Relaxed surfaces of ZrIrAu (Cmcm)

Miller indices refer to the conventional cell with roughly a = 4.9 Å, b = 8.6 Å, c = 4.9 Å. A slab's termination, or an adsorbate's site, needn't be the most stable one. Unless it was free, the lattice is the bulk crystal's, which may come from another functional.

A (001) slab (6 Au, 6 Ir and 6 Zr atoms), relaxed in r2SCAN:
18
Lattice="4.8928 0 0 2.4464 4.4687 0 0 0 27.2434" pbc="T T F"
Au 2.446 0.718 7.291
Zr 4.893 2.15 7.577
Ir 2.446 3.593 7.736
Ir 4.893 1.008 9.839
Au 4.893 3.878 9.885
Zr 2.446 2.359 9.979
Au 2.446 0.651 12.384
Zr 4.893 2.175 12.397
Ir 2.446 3.538 12.435
Ir 4.893 0.931 14.808
Zr 2.446 2.293 14.846
Au 4.893 3.818 14.859
Zr 4.893 2.11 17.264
Au 2.446 0.591 17.358
Ir 2.446 3.461 17.405
Ir 4.893 0.876 19.507
Zr 2.446 2.319 19.667
Au 4.893 3.75 19.953

A (110) slab (8 Au, 8 Ir and 8 Zr atoms), relaxed in r2SCAN:
24
Lattice="4.8974 0 0 0 5.0945 0 0 0 31.259" pbc="T T F"
Ir 3.673 4.153 7.747
Au 3.673 1.57 8.221
Zr 1.224 3.149 8.33
Au 1.224 0.63 9.52
Zr 3.673 4.202 10.306
Ir 1.224 3.144 10.938
Ir 3.673 1.519 11.758
Zr 1.224 0.482 12.393
Au 3.673 4.069 13.141
Au 1.224 2.98 13.856
Zr 3.673 1.484 14.559
Ir 1.224 0.448 15.182
Ir 3.673 3.856 16.077
Zr 1.224 2.82 16.7
Au 3.673 1.323 17.403
Au 1.224 0.234 18.118
Zr 3.673 3.821 18.866
Ir 1.224 2.785 19.501
Ir 3.673 1.16 20.321
Zr 1.224 0.102 20.953
Au 3.673 3.673 21.739
Zr 3.673 1.155 22.929
Au 1.224 2.733 23.039
Ir 1.224 0.151 23.512

A (100) slab (10 Au, 10 Ir and 10 Zr atoms), relaxed in r2SCAN:
30
Lattice="4.8974 0 0 0 8.9374 0 0 0 24.7856" pbc="T T F"
Au 3.673 3.722 7.4
Au 1.224 5.216 7.4
Zr 1.224 2.091 7.58
Zr 3.673 6.847 7.58
Ir 3.673 0.894 7.707
Ir 1.224 8.043 7.707
Ir 1.224 3.528 9.814
Ir 3.673 5.409 9.814
Zr 3.673 2.308 9.941
Zr 1.224 6.629 9.941
Au 1.224 0.68 10.022
Au 3.673 8.257 10.022
Ir 3.673 0.984 12.393
Zr 1.224 2.209 12.393
Au 3.673 3.835 12.393
Au 1.224 5.103 12.393
Zr 3.673 6.728 12.393
Ir 1.224 7.954 12.393
Au 1.224 0.68 14.763
Zr 3.673 2.308 14.844
Zr 1.224 6.629 14.844
Au 3.673 8.257 14.763
Ir 1.224 3.528 14.972
Ir 3.673 5.409 14.972
Ir 3.673 0.894 17.079
Ir 1.224 8.043 17.079
Zr 1.224 2.091 17.206
Zr 3.673 6.847 17.206
Au 3.673 3.722 17.385
Au 1.224 5.216 17.385

A (010) slab (8 Au, 8 Ir and 8 Zr atoms), relaxed in r2SCAN:
24
Lattice="4.8974 0 0 0 4.8928 0 0 0 31.5853" pbc="T T F"
Au 3.673 0 7.429
Ir 1.224 2.446 7.853
Zr 3.673 2.446 9.065
Zr 1.224 0 9.153
Ir 3.673 0 10.414
Au 1.224 2.446 10.738
Au 3.673 2.446 11.987
Ir 1.224 0 12.258
Zr 3.673 0 13.461
Zr 1.224 2.446 13.66
Ir 3.673 2.446 14.852
Au 1.224 0 15.137
Au 3.673 0 16.449
Ir 1.224 2.446 16.733
Zr 3.673 2.446 17.925
Zr 1.224 0 18.124
Ir 3.673 0 19.327
Au 1.224 2.446 19.598
Au 3.673 2.446 20.848
Ir 1.224 0 21.172
Zr 3.673 0 22.432
Zr 1.224 2.446 22.521
Ir 3.673 2.446 23.732
Au 1.224 0 24.156
